Relaxed structures from a DFT study of these cases:
- a 2-atom Pt cluster on TiN(111), with a full layer of NH in the places of the next N
- a single Pt adatom on TiN(111), with a full layer of NH in the places of the next N
- a 3-atom Pt cluster on TiN(111), with a full layer of NH in the places of the next N
- a 4-atom Pt cluster on TiN(111), with a full layer of NH in the places of the next N
- a 5-atom Pt cluster on TiN(111), with a full layer of NH in the places of the next N
- a 6-atom Pt cluster on TiN(111), with a full layer of NH in the places of the next N

They can include metastable forms and reference structures, such as a clean host or a free molecule. Learned potentials proposed many of the starting structures, and made any amorphous part.

A slab (H12N48O12Pt2Ti48, net moment 1.1 μB), relaxed in r2SCAN+rVV10 with the first 48 atoms held:
122
Lattice="10.3475 0 0 -5.1737 8.9612 0 0 0 28.9" pbc="T T F"
O 1.725 0 2
O 6.898 0 2
O -0.862 1.494 2
O 4.311 1.494 2
O 1.725 2.987 2
O 6.898 2.987 2
O -0.862 4.481 2
O 4.311 4.481 2
O -3.449 5.974 2
O 1.725 5.974 2
O -0.862 7.468 2
O 4.311 7.468 2
Ti 3.449 0 2.95
Ti 8.623 0 2.95
Ti 0.862 1.494 2.95
Ti 6.036 1.494 2.95
Ti -1.725 2.987 2.95
Ti 3.449 2.987 2.95
Ti 0.862 4.481 2.95
Ti 6.036 4.481 2.95
Ti -1.725 5.974 2.95
Ti 3.449 5.974 2.95
Ti -4.312 7.468 2.95
Ti 0.862 7.468 2.95
N 0 0 4.17
N 5.174 0 4.17
N 2.587 1.494 4.17
N 7.761 1.494 4.17
N 0 2.987 4.17
N 5.174 2.987 4.17
N -2.587 4.481 4.17
N 2.587 4.481 4.17
N 0 5.974 4.17
N 5.174 5.974 4.17
N -2.587 7.468 4.17
N 2.587 7.468 4.17
Ti 1.725 0 5.389
Ti 6.898 0 5.389
Ti -0.862 1.494 5.389
Ti 4.311 1.494 5.389
Ti 1.725 2.987 5.389
Ti 6.898 2.987 5.389
Ti -0.862 4.481 5.389
Ti 4.311 4.481 5.389
Ti -3.449 5.974 5.389
Ti 1.725 5.974 5.389
Ti -0.862 7.468 5.389
Ti 4.311 7.468 5.389
N 3.448 0.002 6.61
N 8.624 0.002 6.601
N 0.868 1.496 6.609
N 6.032 1.495 6.608
N 3.451 2.986 6.61
N 8.619 2.987 6.598
N 0.866 4.478 6.606
N 6.03 4.479 6.608
N -1.728 5.974 6.601
N 3.45 5.973 6.608
N -4.312 7.469 6.602
N 0.863 7.467 6.599
Ti 0.003 0 7.815
Ti 2.596 1.507 7.838
Ti 7.763 1.5 7.819
Ti -0.021 2.987 7.798
Ti 5.159 2.984 7.838
Ti 2.596 4.466 7.83
Ti 7.759 4.474 7.816
Ti -0.003 5.98 7.804
Ti 5.177 5.984 7.811
Ti -2.594 7.464 7.823
Ti 2.58 7.474 7.814
Ti 0.006 8.947 7.808
N -0.86 1.497 9.041
N 6.907 2.986 9.037
N -0.866 4.479 9.032
N -3.451 5.977 9.04
N 1.72 5.981 9.02
N -0.862 7.469 9.04
N 4.312 7.467 9.039
N -3.453 8.957 9.039
N 1.724 8.957 9.039
N 4.299 1.517 9.072
N 1.75 2.986 9.06
N 4.299 4.455 9.074
Ti 6.052 1.468 10.228
Ti 0.858 4.478 10.232
Ti 6.061 4.501 10.234
Ti 0.858 1.496 10.259
Ti -1.717 2.981 10.3
Ti -1.722 5.974 10.275
Ti 3.446 5.98 10.258
Ti 0.85 7.469 10.293
Ti 6.03 7.464 10.305
Ti -1.723 8.96 10.262
Ti 3.446 8.954 10.276
Ti 3.48 3.009 10.559
N 7.768 1.489 11.34
N 0.004 2.99 11.331
N -2.577 4.481 11.342
N 2.514 4.576 11.325
N -0.004 5.974 11.331
N 5.172 5.979 11.328
N -2.588 7.463 11.338
N 2.581 7.472 11.338
N -0.001 8.956 11.332
N 5.169 8.959 11.338
N 2.544 1.431 11.353
N 5.312 2.975 11.426
H 5.15 0.074 12.346
H 5.92 2.906 12.28
H 0.133 3.044 12.341
H 5.084 5.844 12.335
H 0.044 5.913 12.345
H -0.008 0.025 12.353
H 2.504 1.407 12.373
H 7.774 1.444 12.355
H -2.582 4.513 12.357
H 2.359 4.64 12.358
H 2.6 7.387 12.351
H -2.57 7.469 12.353
Pt 4.1 3.171 13.123
Pt 2.429 3.942 14.595

A slab (H12N48O12Pt2Ti48, net moment 1.1 μB), relaxed in r2SCAN+rVV10 with the first 48 atoms held:
122
Lattice="10.3475 0 0 -5.1737 8.9612 0 0 0 28.9" pbc="T T F"
O 1.725 0 2
O 6.898 0 2
O -0.862 1.494 2
O 4.311 1.494 2
O 1.725 2.987 2
O 6.898 2.987 2
O -0.862 4.481 2
O 4.311 4.481 2
O -3.449 5.974 2
O 1.725 5.974 2
O -0.862 7.468 2
O 4.311 7.468 2
Ti 3.449 0 2.95
Ti 8.623 0 2.95
Ti 0.862 1.494 2.95
Ti 6.036 1.494 2.95
Ti -1.725 2.987 2.95
Ti 3.449 2.987 2.95
Ti 0.862 4.481 2.95
Ti 6.036 4.481 2.95
Ti -1.725 5.974 2.95
Ti 3.449 5.974 2.95
Ti -4.312 7.468 2.95
Ti 0.862 7.468 2.95
N 0 0 4.17
N 5.174 0 4.17
N 2.587 1.494 4.17
N 7.761 1.494 4.17
N 0 2.987 4.17
N 5.174 2.987 4.17
N -2.587 4.481 4.17
N 2.587 4.481 4.17
N 0 5.974 4.17
N 5.174 5.974 4.17
N -2.587 7.468 4.17
N 2.587 7.468 4.17
Ti 1.725 0 5.389
Ti 6.898 0 5.389
Ti -0.862 1.494 5.389
Ti 4.311 1.494 5.389
Ti 1.725 2.987 5.389
Ti 6.898 2.987 5.389
Ti -0.862 4.481 5.389
Ti 4.311 4.481 5.389
Ti -3.449 5.974 5.389
Ti 1.725 5.974 5.389
Ti -0.862 7.468 5.389
Ti 4.311 7.468 5.389
N 3.449 0.006 6.609
N 0.864 1.494 6.61
N 6.032 1.495 6.606
N 3.448 2.989 6.61
N 8.622 2.987 6.598
N 0.866 4.478 6.608
N 6.034 4.48 6.608
N -1.723 5.976 6.601
N 3.451 5.968 6.608
N -4.311 7.469 6.602
N 0.864 7.465 6.598
N 3.451 8.958 6.6
Ti 2.593 1.508 7.839
Ti 7.768 1.494 7.803
Ti -0.015 2.986 7.807
Ti 5.157 2.987 7.83
Ti -2.578 4.479 7.812
Ti 2.591 4.467 7.839
Ti 0.004 5.979 7.818
Ti 5.181 5.982 7.812
Ti -2.588 7.471 7.814
Ti 2.583 7.462 7.815
Ti 0.01 8.943 7.798
Ti 5.174 8.954 7.823
N -0.862 1.495 9.04
N 6.908 2.987 9.018
N -0.866 4.479 9.036
N -3.45 5.975 9.038
N 1.72 5.981 9.037
N -0.861 7.471 9.041
N 4.315 7.469 9.04
N -3.451 8.956 9.039
N 1.725 8.957 9.03
N 4.297 1.515 9.06
N 1.752 2.988 9.073
N 4.295 4.457 9.075
Ti 6.036 1.488 10.232
Ti 0.832 4.481 10.228
Ti 3.455 6.006 10.236
Ti 8.621 0.003 10.276
Ti 0.86 1.495 10.263
Ti -1.72 2.978 10.29
Ti 6.044 4.481 10.259
Ti -1.73 5.968 10.274
Ti 0.853 7.47 10.299
Ti 6.035 7.462 10.304
Ti -1.72 8.958 10.26
Ti 3.456 3.026 10.563
N 5.175 0.005 11.33
N 7.762 1.49 11.33
N -0.004 2.985 11.332
N 5.298 2.97 11.322
N -2.581 4.478 11.337
N -0.009 5.978 11.34
N 5.18 5.975 11.328
N -2.586 7.463 11.337
N 2.582 7.478 11.342
N 5.17 8.959 11.338
N 2.554 1.425 11.354
N 2.507 4.597 11.429
H 5.161 0.143 12.34
H 7.678 1.507 12.343
H 0.067 3.005 12.346
H 2.131 5.072 12.285
H 5.11 5.831 12.336
H -0.008 0.015 12.352
H 2.555 1.377 12.373
H 5.442 2.864 12.359
H 7.695 4.446 12.351
H -0.053 5.961 12.355
H -2.562 7.468 12.352
H 2.61 7.487 12.357
Pt 3.303 3.644 13.119
Pt 4.889 2.65 14.553

A slab (H12N48O12Pt2Ti48), relaxed in r2SCAN+rVV10 with the first 48 atoms held:
122
Lattice="10.3475 0 0 -5.1737 8.9612 0 0 0 28.9" pbc="T T F"
O 1.725 0 2
O 6.898 0 2
O -0.862 1.494 2
O 4.311 1.494 2
O 1.725 2.987 2
O 6.898 2.987 2
O -0.862 4.481 2
O 4.311 4.481 2
O -3.449 5.974 2
O 1.725 5.974 2
O -0.862 7.468 2
O 4.311 7.468 2
Ti 3.449 0 2.95
Ti 8.623 0 2.95
Ti 0.862 1.494 2.95
Ti 6.036 1.494 2.95
Ti -1.725 2.987 2.95
Ti 3.449 2.987 2.95
Ti 0.862 4.481 2.95
Ti 6.036 4.481 2.95
Ti -1.725 5.974 2.95
Ti 3.449 5.974 2.95
Ti -4.312 7.468 2.95
Ti 0.862 7.468 2.95
N 0 0 4.17
N 5.174 0 4.17
N 2.587 1.494 4.17
N 7.761 1.494 4.17
N 0 2.987 4.17
N 5.174 2.987 4.17
N -2.587 4.481 4.17
N 2.587 4.481 4.17
N 0 5.974 4.17
N 5.174 5.974 4.17
N -2.587 7.468 4.17
N 2.587 7.468 4.17
Ti 1.725 0 5.389
Ti 6.898 0 5.389
Ti -0.862 1.494 5.389
Ti 4.311 1.494 5.389
Ti 1.725 2.987 5.389
Ti 6.898 2.987 5.389
Ti -0.862 4.481 5.389
Ti 4.311 4.481 5.389
Ti -3.449 5.974 5.389
Ti 1.725 5.974 5.389
Ti -0.862 7.468 5.389
Ti 4.311 7.468 5.389
N 3.449 0 6.603
N 0.862 1.496 6.603
N 6.039 1.487 6.603
N -1.722 2.987 6.601
N 3.45 2.991 6.607
N 0.867 4.488 6.608
N 6.033 4.481 6.606
N -1.725 5.976 6.603
N 3.448 5.975 6.609
N 0.865 7.465 6.609
N 6.028 7.467 6.606
N 3.449 8.956 6.608
Ti 0.005 0.013 7.807
Ti 2.587 1.496 7.819
Ti 7.766 1.497 7.807
Ti 0.007 2.999 7.807
Ti 5.185 2.966 7.799
Ti -2.583 4.479 7.816
Ti 2.598 4.487 7.828
Ti -0.015 5.98 7.813
Ti 5.163 5.97 7.827
Ti -2.601 7.468 7.802
Ti 2.589 7.455 7.83
Ti -0.004 8.959 7.818
N 6.893 0.003 9.031
N 4.313 1.497 9.04
N 9.484 1.493 9.035
N 1.72 2.983 9.036
N 6.896 2.985 9.036
N -0.862 4.479 9.04
N -3.442 5.977 9.029
N -0.854 7.468 9.041
N -3.449 8.959 9.039
N 4.298 4.501 9.051
N 1.741 5.976 9.059
N 4.302 7.452 9.054
Ti 3.453 0 10.279
Ti 0.855 1.48 10.292
Ti 6.026 1.514 10.28
Ti 3.447 2.991 10.264
Ti 8.616 2.985 10.283
Ti 0.858 4.47 10.255
Ti 6.032 4.491 10.253
Ti -1.714 5.97 10.285
Ti -4.301 7.465 10.264
Ti 0.886 7.475 10.337
Ti 3.424 8.946 10.289
Ti 3.439 6.014 10.511
N 0.018 0.001 11.328
N 5.157 0.021 11.342
N 2.584 1.489 11.331
N 7.751 1.516 11.335
N -0.005 2.979 11.334
N 5.171 2.996 11.33
N 2.555 4.412 11.344
N -2.583 4.481 11.329
N -0.011 5.954 11.336
N 5.266 5.962 11.339
N -2.578 7.466 11.335
N 2.533 7.585 11.336
H 7.747 1.419 12.347
H 2.596 1.509 12.346
H -0.004 2.986 12.349
H 5.157 3.089 12.343
H 7.702 4.49 12.343
H 0.084 5.96 12.348
H -2.625 7.455 12.349
H 5.115 8.839 12.337
H 5.227 0.005 12.355
H 2.55 4.457 12.363
H 5.284 5.938 12.387
Pt 3.07 6.853 13.047
H 3.145 5.744 14.446
Pt 4.742 5.987 14.677

A slab (H12N48O12Pt2Ti48, net moment 1.1 μB), relaxed in r2SCAN+rVV10 with the first 48 atoms held:
122
Lattice="10.3475 0 0 -5.1737 8.9612 0 0 0 28.9" pbc="T T F"
O 1.725 0 2
O 6.898 0 2
O -0.862 1.494 2
O 4.311 1.494 2
O 1.725 2.987 2
O 6.898 2.987 2
O -0.862 4.481 2
O 4.311 4.481 2
O -3.449 5.974 2
O 1.725 5.974 2
O -0.862 7.468 2
O 4.311 7.468 2
Ti 3.449 0 2.95
Ti 8.623 0 2.95
Ti 0.862 1.494 2.95
Ti 6.036 1.494 2.95
Ti -1.725 2.987 2.95
Ti 3.449 2.987 2.95
Ti 0.862 4.481 2.95
Ti 6.036 4.481 2.95
Ti -1.725 5.974 2.95
Ti 3.449 5.974 2.95
Ti -4.312 7.468 2.95
Ti 0.862 7.468 2.95
N 0 0 4.17
N 5.174 0 4.17
N 2.587 1.494 4.17
N 7.761 1.494 4.17
N 0 2.987 4.17
N 5.174 2.987 4.17
N -2.587 4.481 4.17
N 2.587 4.481 4.17
N 0 5.974 4.17
N 5.174 5.974 4.17
N -2.587 7.468 4.17
N 2.587 7.468 4.17
Ti 1.725 0 5.389
Ti 6.898 0 5.389
Ti -0.862 1.494 5.389
Ti 4.311 1.494 5.389
Ti 1.725 2.987 5.389
Ti 6.898 2.987 5.389
Ti -0.862 4.481 5.389
Ti 4.311 4.481 5.389
Ti -3.449 5.974 5.389
Ti 1.725 5.974 5.389
Ti -0.862 7.468 5.389
Ti 4.311 7.468 5.389
N 8.623 0 6.601
N 0.864 1.493 6.609
N 6.032 1.491 6.607
N -1.725 2.989 6.601
N 3.449 2.982 6.607
N 0.863 4.481 6.6
N 6.038 4.484 6.597
N -1.724 5.979 6.609
N 3.451 5.975 6.601
N -4.307 7.471 6.609
N 0.861 7.469 6.609
N -1.726 8.959 6.609
Ti 5.156 -0.001 7.832
Ti 10.335 0.001 7.811
Ti 2.595 1.478 7.832
Ti 7.763 1.491 7.808
Ti -0.002 2.996 7.818
Ti 5.184 3.005 7.795
Ti 2.583 4.482 7.808
Ti 7.753 4.484 7.819
Ti 0.007 5.964 7.811
Ti 5.181 5.969 7.818
Ti -2.578 7.482 7.841
Ti 2.595 7.47 7.819
N 6.906 0 9.028
N -0.862 1.492 9.04
N 1.721 2.994 9.027
N 6.896 2.991 9.036
N -0.859 4.48 9.039
N 4.316 4.48 9.035
N 1.723 5.974 9.04
N 6.893 5.966 9.04
N 4.309 7.47 9.039
N 4.299 1.472 9.056
N -0.879 7.492 9.077
N -3.42 8.959 9.077
Ti 6.036 1.501 10.235
Ti 3.456 2.991 10.233
Ti -1.716 5.942 10.234
Ti 6.004 7.458 10.235
Ti 8.63 0.009 10.302
Ti 0.863 1.497 10.26
Ti -1.719 2.985 10.274
Ti 0.867 4.492 10.301
Ti 6.028 4.466 10.312
Ti 3.445 5.977 10.273
Ti 0.865 7.47 10.26
Ti -1.743 8.932 10.571
N -0.003 0.004 11.331
N 5.278 0.013 11.338
N 7.767 1.497 11.331
N 2.545 1.593 11.337
N -0.002 2.994 11.336
N 5.169 2.98 11.333
N 2.587 4.487 11.331
N 7.759 4.468 11.343
N 0.004 5.974 11.331
N 5.164 5.967 11.343
N 2.593 7.469 11.336
N -2.659 7.341 11.436
H 7.707 1.511 12.345
H 5.062 2.804 12.338
H 2.63 4.438 12.345
H -0.06 6.07 12.341
H -2.954 6.819 12.293
H -5.058 8.959 12.341
H 5.359 0.106 12.358
H 2.59 1.717 12.356
H 0.017 2.964 12.351
H -2.564 4.442 12.358
H 5.13 5.974 12.359
H 2.56 7.469 12.351
Pt -2.028 8.453 13.111
Pt 4.033 1.109 14.58

A slab (H12N48O12Pt2Ti48), relaxed in r2SCAN+rVV10 with the first 48 atoms held:
122
Lattice="10.3475 0 0 -5.1737 8.9612 0 0 0 28.9" pbc="T T F"
O 1.725 0 2
O 6.898 0 2
O -0.862 1.494 2
O 4.311 1.494 2
O 1.725 2.987 2
O 6.898 2.987 2
O -0.862 4.481 2
O 4.311 4.481 2
O -3.449 5.974 2
O 1.725 5.974 2
O -0.862 7.468 2
O 4.311 7.468 2
Ti 3.449 0 2.95
Ti 8.623 0 2.95
Ti 0.862 1.494 2.95
Ti 6.036 1.494 2.95
Ti -1.725 2.987 2.95
Ti 3.449 2.987 2.95
Ti 0.862 4.481 2.95
Ti 6.036 4.481 2.95
Ti -1.725 5.974 2.95
Ti 3.449 5.974 2.95
Ti -4.312 7.468 2.95
Ti 0.862 7.468 2.95
N 0 0 4.17
N 5.174 0 4.17
N 2.587 1.494 4.17
N 7.761 1.494 4.17
N 0 2.987 4.17
N 5.174 2.987 4.17
N -2.587 4.481 4.17
N 2.587 4.481 4.17
N 0 5.974 4.17
N 5.174 5.974 4.17
N -2.587 7.468 4.17
N 2.587 7.468 4.17
Ti 1.725 0 5.389
Ti 6.898 0 5.389
Ti -0.862 1.494 5.389
Ti 4.311 1.494 5.389
Ti 1.725 2.987 5.389
Ti 6.898 2.987 5.389
Ti -0.862 4.481 5.389
Ti 4.311 4.481 5.389
Ti -3.449 5.974 5.389
Ti 1.725 5.974 5.389
Ti -0.862 7.468 5.389
Ti 4.311 7.468 5.389
N 3.451 0.006 6.612
N 0.863 1.495 6.613
N 6.037 1.492 6.61
N 3.447 2.991 6.612
N 8.622 2.986 6.607
N 0.862 4.482 6.613
N 6.036 4.482 6.605
N -1.725 5.978 6.606
N 3.448 5.973 6.612
N -4.31 7.472 6.609
N 0.863 7.468 6.613
N 3.452 8.958 6.613
Ti 0.006 0.003 7.836
Ti 5.179 0.001 7.835
Ti 2.587 1.504 7.835
Ti 7.767 1.486 7.826
Ti -0.011 2.987 7.83
Ti 5.174 2.989 7.811
Ti -2.581 4.484 7.811
Ti 2.579 4.484 7.84
Ti -0.011 5.978 7.829
Ti 5.175 5.979 7.811
Ti -2.58 7.481 7.824
Ti 2.587 7.462 7.834
N 4.307 1.492 9.049
N 6.899 2.992 9.024
N -0.857 4.482 9.049
N 4.306 4.482 9.04
N -3.449 5.973 9.023
N 6.899 0.007 9.055
N -0.863 1.498 9.056
N 1.734 2.988 9.056
N 1.735 5.977 9.056
N -0.863 7.468 9.054
N 4.306 7.473 9.051
N -3.449 8.958 9.056
Ti 8.613 0.037 10.314
Ti 0.868 1.502 10.295
Ti 6.021 1.513 10.294
Ti -1.722 3.011 10.29
Ti 3.494 2.982 10.337
Ti 0.887 4.486 10.297
Ti 6.028 4.484 10.279
Ti -1.72 5.962 10.283
Ti 3.496 5.989 10.339
Ti 0.869 7.47 10.294
Ti 6.023 7.457 10.296
Ti -1.735 8.936 10.312
N -0.001 0.009 11.349
N 0.006 2.994 11.347
N 5.189 2.987 11.316
N -2.589 4.484 11.33
N 0.005 5.973 11.346
N 5.192 5.977 11.32
N -0.002 8.957 11.348
N 2.588 1.489 11.357
N 7.751 1.516 11.355
N 2.598 4.483 11.358
N -2.596 7.448 11.354
N 2.587 7.476 11.357
H 5.171 0.03 12.364
H 2.617 1.494 12.372
H 7.646 1.72 12.357
H -0.056 3.005 12.361
H 2.68 4.478 12.372
H 7.563 4.506 12.351
H -0.058 5.954 12.36
H -2.682 7.241 12.356
H 2.613 7.465 12.373
H 5.172 8.928 12.364
H 5.428 3.087 12.455
H 5.437 5.844 12.45
Pt 6.104 3.235 14.115
Pt 6.15 5.635 14.1

A slab (H12N48O12Pt2Ti48), relaxed in r2SCAN+rVV10 with the first 48 atoms held:
122
Lattice="10.3475 0 0 -5.1737 8.9612 0 0 0 28.9" pbc="T T F"
O 1.725 0 2
O 6.898 0 2
O -0.862 1.494 2
O 4.311 1.494 2
O 1.725 2.987 2
O 6.898 2.987 2
O -0.862 4.481 2
O 4.311 4.481 2
O -3.449 5.974 2
O 1.725 5.974 2
O -0.862 7.468 2
O 4.311 7.468 2
Ti 3.449 0 2.95
Ti 8.623 0 2.95
Ti 0.862 1.494 2.95
Ti 6.036 1.494 2.95
Ti -1.725 2.987 2.95
Ti 3.449 2.987 2.95
Ti 0.862 4.481 2.95
Ti 6.036 4.481 2.95
Ti -1.725 5.974 2.95
Ti 3.449 5.974 2.95
Ti -4.312 7.468 2.95
Ti 0.862 7.468 2.95
N 0 0 4.17
N 5.174 0 4.17
N 2.587 1.494 4.17
N 7.761 1.494 4.17
N 0 2.987 4.17
N 5.174 2.987 4.17
N -2.587 4.481 4.17
N 2.587 4.481 4.17
N 0 5.974 4.17
N 5.174 5.974 4.17
N -2.587 7.468 4.17
N 2.587 7.468 4.17
Ti 1.725 0 5.389
Ti 6.898 0 5.389
Ti -0.862 1.494 5.389
Ti 4.311 1.494 5.389
Ti 1.725 2.987 5.389
Ti 6.898 2.987 5.389
Ti -0.862 4.481 5.389
Ti 4.311 4.481 5.389
Ti -3.449 5.974 5.389
Ti 1.725 5.974 5.389
Ti -0.862 7.468 5.389
Ti 4.311 7.468 5.389
N 3.446 0.001 6.614
N 8.623 0.001 6.607
N 0.861 1.497 6.61
N 6.033 1.493 6.609
N -1.721 2.989 6.609
N 3.447 2.987 6.613
N 0.865 4.485 6.614
N 6.039 4.478 6.61
N -1.722 5.976 6.612
N 3.451 5.975 6.609
N -4.311 7.467 6.609
N 0.862 7.471 6.611
Ti 0.005 0.001 7.817
Ti 5.163 0.002 7.833
Ti 2.576 1.499 7.834
Ti 7.76 1.499 7.808
Ti 0.008 2.998 7.832
Ti 5.169 2.985 7.83
Ti -2.579 4.484 7.827
Ti 2.596 4.49 7.832
Ti 0.005 5.988 7.836
Ti 5.182 5.963 7.823
Ti -2.593 7.464 7.832
Ti 2.588 7.467 7.82
N -0.857 1.494 9.033
N 6.896 2.994 9.039
N 4.311 7.47 9.026
N 1.724 8.958 9.035
N 1.728 0.006 9.054
N 4.317 1.495 9.051
N 1.72 2.98 9.06
N -0.864 4.478 9.051
N 4.31 4.485 9.053
N -3.45 5.98 9.053
N 1.721 5.975 9.057
N -0.853 7.47 9.06
Ti 3.475 -0.001 10.299
Ti 8.618 0.026 10.291
Ti 0.854 1.464 10.342
Ti 6.069 1.508 10.302
Ti 3.455 2.989 10.294
Ti 8.604 2.974 10.297
Ti 0.858 4.463 10.301
Ti 6.028 4.504 10.292
Ti -1.723 5.977 10.295
Ti 3.436 5.991 10.289
Ti -4.316 7.496 10.294
Ti 0.897 7.465 10.337
N 7.758 1.503 11.297
N 5.176 2.995 11.35
N 2.587 4.478 11.347
N 7.756 4.485 11.349
N -2.581 7.469 11.347
N 2.6 7.473 11.341
N 5.165 8.953 11.334
N 5.186 0.007 11.356
N 2.596 1.492 11.355
N -0.01 2.982 11.355
N 0 5.967 11.355
N 5.166 5.991 11.351
H 5.308 0.043 12.367
H 2.568 1.471 12.371
H -0.117 2.884 12.365
H 5.217 2.953 12.365
H 7.768 4.421 12.363
H 2.589 4.519 12.362
H 0.023 5.975 12.371
H 5.125 6.038 12.368
H -2.631 7.487 12.362
H 2.87 7.631 12.385
H 4.885 8.79 12.415
H 7.811 1.439 12.479
Pt 3.979 8.205 13.992
Pt 7.934 1.298 14.221

A slab (H12N48O12Pt2Ti48), relaxed in r2SCAN+rVV10 with the first 48 atoms held:
122
Lattice="10.3475 0 0 -5.1737 8.9612 0 0 0 28.9" pbc="T T F"
O 1.725 0 2
O 6.898 0 2
O -0.862 1.494 2
O 4.311 1.494 2
O 1.725 2.987 2
O 6.898 2.987 2
O -0.862 4.481 2
O 4.311 4.481 2
O -3.449 5.974 2
O 1.725 5.974 2
O -0.862 7.468 2
O 4.311 7.468 2
Ti 3.449 0 2.95
Ti 8.623 0 2.95
Ti 0.862 1.494 2.95
Ti 6.036 1.494 2.95
Ti -1.725 2.987 2.95
Ti 3.449 2.987 2.95
Ti 0.862 4.481 2.95
Ti 6.036 4.481 2.95
Ti -1.725 5.974 2.95
Ti 3.449 5.974 2.95
Ti -4.312 7.468 2.95
Ti 0.862 7.468 2.95
N 0 0 4.17
N 5.174 0 4.17
N 2.587 1.494 4.17
N 7.761 1.494 4.17
N 0 2.987 4.17
N 5.174 2.987 4.17
N -2.587 4.481 4.17
N 2.587 4.481 4.17
N 0 5.974 4.17
N 5.174 5.974 4.17
N -2.587 7.468 4.17
N 2.587 7.468 4.17
Ti 1.725 0 5.389
Ti 6.898 0 5.389
Ti -0.862 1.494 5.389
Ti 4.311 1.494 5.389
Ti 1.725 2.987 5.389
Ti 6.898 2.987 5.389
Ti -0.862 4.481 5.389
Ti 4.311 4.481 5.389
Ti -3.449 5.974 5.389
Ti 1.725 5.974 5.389
Ti -0.862 7.468 5.389
Ti 4.311 7.468 5.389
N 3.45 0.004 6.612
N 0.863 1.493 6.612
N 6.037 1.496 6.606
N -1.725 2.989 6.605
N 3.446 2.989 6.612
N 0.86 4.483 6.612
N 6.036 4.484 6.607
N -1.723 5.979 6.612
N 3.45 5.971 6.614
N -4.308 7.466 6.614
N 0.864 7.468 6.612
N 3.452 8.958 6.607
Ti 5.179 0.006 7.816
Ti 2.579 1.496 7.842
Ti 7.768 1.487 7.808
Ti -0.004 2.987 7.817
Ti 5.171 2.994 7.816
Ti -2.586 4.488 7.815
Ti 2.573 4.479 7.836
Ti 0.006 5.984 7.84
Ti 5.177 5.973 7.831
Ti -2.575 7.48 7.835
Ti 2.596 7.464 7.833
Ti 5.176 8.952 7.834
N 6.898 0.001 9.038
N -0.861 1.497 9.039
N 4.308 1.493 9.042
N 6.899 2.988 9.018
N -0.857 4.484 9.04
N 4.316 4.483 9.049
N 6.896 5.973 9.049
N 1.725 0.002 9.061
N 1.73 2.99 9.059
N 1.726 5.976 9.061
N -0.865 7.465 9.059
N 4.311 7.473 9.059
Ti 8.611 0.029 10.306
Ti 0.876 1.511 10.303
Ti 6.035 1.512 10.259
Ti -1.732 3.001 10.263
Ti 3.5 2.994 10.328
Ti 0.872 4.47 10.309
Ti 6.047 4.474 10.335
Ti -1.746 5.94 10.323
Ti 3.449 5.995 10.296
Ti -4.32 7.485 10.296
Ti 0.849 7.467 10.301
Ti -1.712 8.953 10.31
N 5.18 0.004 11.348
N 7.76 1.497 11.323
N -0.003 2.986 11.349
N 5.193 2.978 11.32
N 7.762 4.463 11.318
N -0.002 0.011 11.353
N 2.599 1.493 11.357
N 2.594 4.486 11.354
N -0.002 5.966 11.356
N 5.172 5.982 11.353
N -2.591 7.465 11.353
N 2.581 7.478 11.353
H 5.32 0.193 12.347
H 7.646 1.662 12.342
H -0.244 2.965 12.348
H 10.3 0.042 12.368
H 2.609 1.512 12.373
H 2.626 4.463 12.369
H 5.219 5.897 12.366
H -0.031 5.96 12.371
H -2.592 7.42 12.368
H 2.571 7.527 12.368
H 5.413 2.823 12.456
H 7.801 4.21 12.458
Pt 5.932 2.318 14.107
Pt 8.003 3.546 14.118
